Relaxed structures from a DFT study of the aqueous equilibrium [TeCl4(H2O)2] + Cl⁻ ⇌ [TeCl5]⁻ + 2 H2O

They can include metastable forms and fragments. Learned potentials proposed many of the starting structures.

A dissolved species (4 Cl, 4 H, 2 O and 1 Te atoms, singlet), relaxed in B3LYP-D4 in a continuum of water:
11
pbc="F F F"
Te -0.594 0.433 0.133
Cl -0.063 1.961 -1.834
Cl -2.922 0.329 -0.52
Cl -1.048 -1.165 2.096
Cl -0.995 2.344 1.562
O -0.377 -1.49 -1.572
O 1.848 0.822 0.859
H 1.976 0.578 1.793
H -0.797 -2.303 -1.242
H 0.57 -1.706 -1.636
H 2.401 0.197 0.36

A dissolved species (4 Cl, 2 H, 1 O and 1 Te atoms, singlet), relaxed in B3LYP-D4 in a continuum of water:
8
pbc="F F F"
Te -0.32 0.496 -0.666
Cl -1.682 -0.908 0.675
Cl 0.071 -1.458 -2.24
Cl -2.198 1.24 -1.989
Cl -0.688 2.37 1.009
O 1.583 -0.325 0.771
H 1.487 -0.132 1.721
H 1.746 -1.283 0.72

A dissolved species (4 Cl, 4 H, 2 O and 1 Te atoms, singlet), relaxed in B3LYP-D4 in a continuum of water:
11
pbc="F F F"
Te -0.126 0.005 0.688
Cl -1.931 1.082 1.896
Cl -1.577 -2.088 0.353
Cl 0.785 -0.927 2.724
Cl 1.329 2.081 0.934
O 1.954 -1.085 -0.359
O -1.082 1.072 -1.465
H -1.937 0.675 -1.704
H 1.997 -0.787 -1.284
H 1.851 -2.051 -0.411
H -1.264 2.023 -1.373

A dissolved species (4 Cl, 4 H, 2 O and 1 Te atoms, singlet), relaxed in B3LYP-D4 in a continuum of water:
11
pbc="F F F"
Te -0.445 -0.03 -0.555
Cl 0.949 1.757 -1.768
Cl -1.779 -1.8 0.704
Cl -2.458 1.264 -0.942
Cl -0.713 -1.248 -2.625
O 1.534 -1.639 -0.222
O -0.194 1.224 1.697
H 2.292 -1.363 -0.767
H 1.837 -1.536 0.697
H -1.006 1.201 2.233
H -0.018 2.17 1.549

A dissolved species with 12 outer waters (4 Cl, 28 H, 14 O and 1 Te atoms, singlet), relaxed in B3LYP-D4 in a continuum of water:
47
pbc="F F F"
Te 0.098 1.627 -1.686
Cl 2.337 2.787 -1.453
Cl -2.246 0.373 -1.927
Cl -0.957 3.726 -2.449
Cl 0.613 1.011 -3.986
O 1.219 -0.382 -1.137
O -0.268 2.35 0.689
H 1.967 -0.686 -1.745
H 1.608 -0.38 -0.193
H -1.076 1.866 1.004
H -0.456 3.333 0.792
O 2.211 -0.57 1.249
H 2.065 0.252 1.777
H 1.626 -1.261 1.636
O 0.422 -2.585 1.915
H 0.716 -3.384 2.377
H 0.305 -2.847 0.964
O -3.654 -3.258 1.035
H -4.57 -2.95 1.108
H -3.13 -2.662 1.633
O 3.108 -1.408 -2.649
H 3.973 -1.372 -2.212
H 2.832 -2.36 -2.606
O 2.054 -3.924 -2.475
H 1.33 -3.695 -1.84
H 2.598 -4.58 -2.014
O 1.779 1.839 2.463
H 1.023 2.068 1.873
H 1.402 1.804 3.355
O -2.435 0.833 1.287
H -3.212 1.308 1.624
H -2.651 0.617 0.359
O -2.106 -1.645 2.585
H -2.175 -0.764 2.157
H -1.193 -1.961 2.388
O 0.142 -2.948 -0.763
H 0.388 -2.016 -0.952
H -0.816 -3.015 -1.016
O -2.499 -2.947 -1.422
H -2.97 -3.035 -0.554
H -2.555 -2 -1.641
O -0.664 4.95 0.971
H 0.066 5.355 0.439
H -0.494 5.223 1.885
O 1.411 5.872 -0.565
H 1.718 5.036 -0.959
H 1.114 6.403 -1.321

A dissolved species with 12 outer waters (4 Cl, 26 H, 13 O and 1 Te atoms, singlet), relaxed in B3LYP-D4 in a continuum of water:
44
pbc="F F F"
Te 0.835 3.525 -1.56
Cl -1.323 3.033 -2.429
Cl 1.903 2.363 -3.567
Cl 0.822 5.691 -2.763
Cl -0.276 4.599 0.478
O 0.715 1.454 -0.585
H 0.119 1.355 0.24
H 0.549 0.644 -1.182
O -0.202 -1.555 1.574
H -0.673 -2.11 2.24
H -0.467 -0.616 1.714
O 2.946 1.125 1.212
H 2.871 0.139 1.288
H 2.33 1.331 0.482
O 1.313 2.053 3.211
H 1.984 1.762 2.539
H 1.404 3.017 3.257
O 0.347 -0.649 -2.057
H -0.34 -1.242 -1.664
H 0.056 -0.443 -2.979
O -2.915 2.665 1.294
H -2.457 3.43 0.905
H -3.485 2.334 0.582
O -2.056 -4.649 0.64
H -1.899 -3.873 0.055
H -2.972 -4.914 0.468
O -0.657 1.128 1.584
H -1.506 1.632 1.56
H -0.071 1.556 2.259
O 2.756 -1.873 -1.54
H 1.921 -1.42 -1.81
H 3.467 -1.3 -1.866
O -0.312 0.076 -4.623
H 0.154 0.93 -4.645
H -1.247 0.305 -4.744
O 2.55 -1.598 1.234
H 2.651 -1.746 0.264
H 1.577 -1.633 1.391
O -1.433 -2.249 -0.704
H -1.004 -1.965 0.152
H -2.283 -1.782 -0.726
O -1.529 -3.444 3.074
H -2.356 -3.157 3.49
H -1.806 -3.928 2.258

A dissolved species (5 Cl, 2 H, 1 O and 1 Te atoms, charge -1, singlet), relaxed in B3LYP-D4 in a continuum of water:
9
pbc="F F F"
Te 0.355 -0.536 0.27
Cl 2.122 1.197 1.011
Cl -1.455 -2.193 -0.504
Cl -0.821 -0.312 2.547
Cl 1.499 -0.699 -2.043
Cl 1.73 -2.363 1.113
O -1.261 1.334 -0.569
H -0.932 2.204 -0.283
H -1.236 1.367 -1.541

A dissolved species (5 Cl and 1 Te atoms, charge -1, singlet), relaxed in B3LYP-D4 in a continuum of water:
6
pbc="F F F"
Te 0.421 -0.016 0.047
Cl -1.95 0.069 -0.221
Cl 0.633 -0.667 -2.42
Cl 0.225 -2.487 0.685
Cl 0.125 0.64 2.504
Cl 0.545 2.46 -0.594

A dissolved species (5 Cl, 2 H, 1 O and 1 Te atoms, charge -1, singlet), relaxed in B3LYP-D4 in a continuum of water:
9
pbc="F F F"
Te 0.134 0.666 -0.167
Cl 2.584 0.7 0.631
Cl -2.325 0.557 -0.943
Cl -0.635 1.378 2.192
Cl 0.902 -0.129 -2.492
Cl 0.289 2.995 -0.863
O 0.024 -1.853 0.54
H -0.378 -2.368 -0.181
H -0.596 -1.945 1.284

A dissolved species with 12 outer waters (5 Cl, 24 H, 12 O and 1 Te atoms, charge -1, singlet), relaxed in B3LYP-D4 in a continuum of water:
42
pbc="F F F"
Te 1.92 -0.778 3.047
Cl 0.28 -0.555 1.369
Cl 3.277 -2.177 1.404
Cl 0.785 -2.909 3.91
Cl 0.352 0.679 4.509
Cl 3.117 1.339 2.213
O 0.436 0.577 -1.987
H 0.813 -0.294 -1.723
H 0.687 1.221 -1.283
O 1.803 0.881 -4.334
H 1.173 1.114 -5.032
H 1.269 0.871 -3.501
O -2.809 -0.79 3.079
H -2.874 -0.131 2.336
H -2.054 -0.486 3.608
O -2.136 -0.247 -1.264
H -1.92 -1.186 -1.064
H -1.279 0.129 -1.57
O 1.041 2.491 -0.096
H 0.336 2.593 0.587
H 1.819 2.204 0.415
O -1.956 -3.166 1.986
H -1.125 -3.301 2.474
H -2.3 -2.311 2.353
O 1.233 -2.053 -1.434
H 1.843 -2.147 -0.684
H 0.37 -2.416 -1.121
O -2.949 1.014 1.042
H -2.637 0.576 0.211
H -2.232 1.631 1.299
O -0.827 2.638 1.95
H -1.058 3.525 2.269
H -0.465 2.175 2.728
O -1.301 -2.841 -0.632
H -1.532 -2.988 0.324
H -1.707 -3.575 -1.117
O 2.269 -1.91 -4.061
H 1.909 -2.029 -3.158
H 2.137 -0.955 -4.244
O 1.429 4.468 -1.996
H 1.3 3.81 -1.275
H 1.562 5.311 -1.538

A dissolved species with 12 outer waters (5 Cl, 26 H, 13 O and 1 Te atoms, charge -1, singlet), relaxed in B3LYP-D4 in a continuum of water:
45
pbc="F F F"
Te 2.031 -0.654 -1.882
Cl 3.934 0.781 -0.974
Cl 0.02 -2.066 -2.849
Cl 2.144 -2.12 0.376
Cl 1.986 0.75 -3.96
Cl 3.632 -2.213 -2.921
O 0.489 0.941 -0.896
H 0.843 1.878 -0.81
H -0.341 1 -1.466
O -1.087 0.765 1.451
H -0.469 0.861 0.695
H -0.951 -0.17 1.747
O -1.553 3.947 -0.43
H -0.576 3.848 -0.464
H -1.695 4.851 -0.114
O -0.761 -1.912 1.886
H -1.307 -2.157 1.1
H 0.153 -2.019 1.564
O -1.714 -5.255 -0.216
H -1.707 -5.553 0.706
H -0.761 -5.171 -0.466
O -2.17 -2.558 -0.411
H -2.126 -3.545 -0.335
H -1.522 -2.343 -1.107
O 1.198 3.437 -0.453
H 1.507 3.459 0.499
H 1.876 3.886 -0.98
O 1.843 3.348 2.135
H 2.249 2.454 2.21
H 0.944 3.244 2.53
O -1.738 0.967 -2.312
H -1.647 0.23 -2.937
H -2.367 0.636 -1.618
O 0.879 -4.816 -1.093
H 1.313 -4.164 -0.51
H 0.679 -4.297 -1.892
O -3.239 0.069 -0.21
H -2.577 0.387 0.447
H -3.071 -0.895 -0.252
O 2.977 0.807 2.193
H 2.285 0.13 2.261
H 3.312 0.714 1.282
O -0.702 2.877 3.116
H -0.885 2.091 2.539
H -1.329 3.554 2.819
